Relaxed point defects in ZrMnGe (Pnma)

Each is one defect in a periodic cell, named by the atoms that it adds and removes. Nearby atoms may have rearranged, and its site needn't be the most stable one. Unless it was free, the lattice is the bulk crystal's, which may come from another functional.

One Zr vacancy (Ge16Mn16Zr15, net moment 0.8 μB), relaxed in r2SCAN:
47
Lattice="-6.6457 -7.823 0 6.6457 -7.823 0 6.6457 0 7.876" pbc="T T T"
Mn 2.357 -12.704 0.478
Mn -4.288 -8.809 0.478
Mn 2.396 -8.806 0.47
Mn 2.396 -4.885 0.47
Ge -1.777 -8.799 1.008
Ge 4.94 -8.734 1.021
Ge 4.94 -4.956 1.021
Ge -1.777 -4.891 1.008
Zr 0.173 -10.733 1.382
Zr 0.171 -6.845 1.378
Zr 0.173 -2.957 1.382
Zr 3.508 -6.845 2.547
Zr 3.505 -10.747 2.553
Zr -3.158 -6.845 2.555
Zr 3.505 -2.944 2.553
Ge 1.535 -12.721 2.896
Ge 1.554 -8.795 2.921
Ge 8.18 -8.792 2.896
Ge 1.554 -4.895 2.921
Mn -0.958 -8.79 3.46
Mn 5.709 -8.824 3.454
Mn -0.958 -4.9 3.46
Mn 5.709 -4.866 3.454
Mn 0.966 -10.758 4.413
Mn 7.611 -10.756 4.413
Mn 0.961 -6.845 4.425
Mn 7.604 -6.845 4.384
Ge 5.101 -6.845 4.931
Ge 5.105 -10.771 4.965
Ge -1.548 -6.845 4.973
Ge 5.105 -2.919 4.965
Zr 3.144 -12.721 5.315
Zr 3.158 -8.803 5.326
Zr 9.789 -8.792 5.315
Zr 3.158 -4.888 5.326
Zr 6.467 -12.706 6.493
Zr -0.179 -8.807 6.493
Zr 6.468 -8.796 6.49
Zr 6.468 -4.894 6.49
Ge 1.776 -10.76 6.859
Ge 8.422 -10.753 6.859
Ge 1.761 -6.845 6.883
Ge 8.414 -6.845 6.862
Mn 4.286 -10.788 7.419
Mn 4.263 -6.845 7.393
Mn 10.908 -6.845 7.409
Mn 4.286 -2.903 7.419

One Mn vacancy (Ge16Mn15Zr16, net moment 4 μB), relaxed in r2SCAN:
47
Lattice="-6.6457 -7.823 0 6.6457 -7.823 0 6.6457 0 7.876" pbc="T T T"
Mn 2.348 -12.698 0.479
Mn -4.298 -8.815 0.479
Mn 2.357 -8.788 0.467
Mn 2.357 -4.902 0.467
Ge -1.78 -8.8 0.995
Ge 4.857 -8.809 1.007
Ge -1.78 -4.89 0.995
Ge 4.857 -4.881 1.007
Zr 0.177 -10.759 1.375
Zr 0.179 -6.845 1.367
Zr 6.809 -6.845 1.396
Zr 0.177 -2.931 1.375
Zr 3.472 -10.775 2.543
Zr -3.142 -6.845 2.534
Zr 3.472 -2.915 2.543
Zr 3.496 -6.845 2.557
Ge 1.544 -8.801 2.916
Ge 1.544 -4.889 2.916
Ge 1.523 -12.79 2.988
Ge 8.168 -8.723 2.988
Mn 5.668 -8.819 3.444
Mn 5.668 -4.871 3.444
Mn -0.957 -8.807 3.45
Mn -0.957 -4.883 3.45
Mn 0.954 -10.772 4.398
Mn 7.6 -10.741 4.398
Mn 0.944 -6.845 4.41
Ge 5.097 -10.757 4.95
Ge -1.564 -6.845 4.94
Ge 5.138 -6.845 4.917
Ge 5.097 -2.933 4.95
Zr 3.162 -12.699 5.31
Zr 3.146 -8.794 5.31
Zr 9.807 -8.814 5.31
Zr 3.146 -4.896 5.31
Zr 6.466 -12.713 6.49
Zr -0.179 -8.801 6.49
Zr 6.471 -8.782 6.467
Zr 6.471 -4.908 6.467
Ge 1.773 -10.76 6.845
Ge 8.419 -10.753 6.845
Ge 8.42 -6.845 6.799
Ge 1.774 -6.845 6.871
Mn 4.276 -10.753 7.389
Mn 4.29 -6.845 7.365
Mn 10.919 -6.845 7.399
Mn 4.276 -2.937 7.389

One Ge vacancy (Ge15Mn16Zr16, net moment 1.2 μB), relaxed in r2SCAN:
47
Lattice="-6.6457 -7.823 0 6.6457 -7.823 0 6.6457 0 7.876" pbc="T T T"
Mn 2.358 -12.716 0.468
Mn -4.287 -8.797 0.468
Mn 2.356 -8.801 0.484
Mn 2.356 -4.889 0.484
Ge -1.781 -8.79 1.02
Ge 4.856 -8.812 1.028
Ge -1.781 -4.9 1.02
Ge 4.856 -4.878 1.028
Zr 0.17 -10.746 1.378
Zr 0.181 -6.845 1.371
Zr 6.796 -6.845 1.362
Zr 0.17 -2.944 1.378
Zr -3.201 -6.845 2.525
Zr 3.49 -10.77 2.56
Zr 3.503 -6.845 2.567
Zr 3.49 -2.92 2.56
Ge 1.524 -12.709 2.914
Ge 1.542 -8.797 2.931
Ge 8.169 -8.804 2.914
Ge 1.542 -4.893 2.931
Mn 5.683 -8.834 3.465
Mn 5.683 -4.856 3.465
Mn -1.005 -8.497 3.565
Mn -1.005 -5.193 3.565
Mn 0.97 -10.758 4.407
Mn 7.616 -10.755 4.407
Mn 0.942 -6.845 4.415
Mn 7.615 -6.845 4.403
Ge 5.115 -10.835 4.918
Ge 5.115 -6.845 4.932
Ge 5.115 -2.856 4.918
Zr 3.159 -12.752 5.312
Zr 3.173 -8.816 5.308
Zr 9.805 -8.761 5.312
Zr 3.173 -4.875 5.308
Zr 6.484 -12.693 6.516
Zr -0.162 -8.82 6.516
Zr 6.478 -8.806 6.48
Zr 6.478 -4.884 6.48
Ge 1.79 -10.762 6.847
Ge 8.436 -10.751 6.847
Ge 1.773 -6.845 6.834
Ge 8.446 -6.845 6.848
Mn 4.29 -10.756 7.388
Mn 4.286 -6.845 7.375
Mn 10.974 -6.845 7.377
Mn 4.29 -2.935 7.388
